Relaxed structures: AgIn2 with Ga on 5 of 16 In sites

The cell and atoms relaxed within their starting symmetry. The learned potential PET-MAD chose the sites of any additives.

The crystal (Ag8Ga5In11), relaxed in r2SCAN:
24
Lattice="8.7226 -0.0201 -0.0619 -3.5086 8.0164 0.027 -3.5337 -3.4217 7.2577" pbc="T T T"
Ga 6.114 2.635 -0.035
Ga 4.383 5.741 0.494
Ag -0.816 0.585 0.968
Ag 1.894 4.482 1.088
In 1.749 7.391 1.115
Ga 3.582 2.33 1.627
In 1.947 0.018 1.754
Ag -2.626 1.815 2.692
In 0.187 2.74 2.735
In -2.887 4.738 2.738
Ag -0.061 5.67 2.686
In -1.086 -0.557 3.661
Ga 2.521 5.08 3.712
In 4.33 0.026 4.248
Ag 4.148 2.921 4.292
Ag 1.681 -1.08 4.461
Ga 1.65 1.727 4.907
In -1.781 2.2 5.491
In -0.121 4.766 5.457
In -3.463 5.087 6.088
Ag 2.547 3.952 6.3
Ag 0.051 0.055 6.388
In -2.714 -1.061 6.595
In -4.577 1.647 7.241
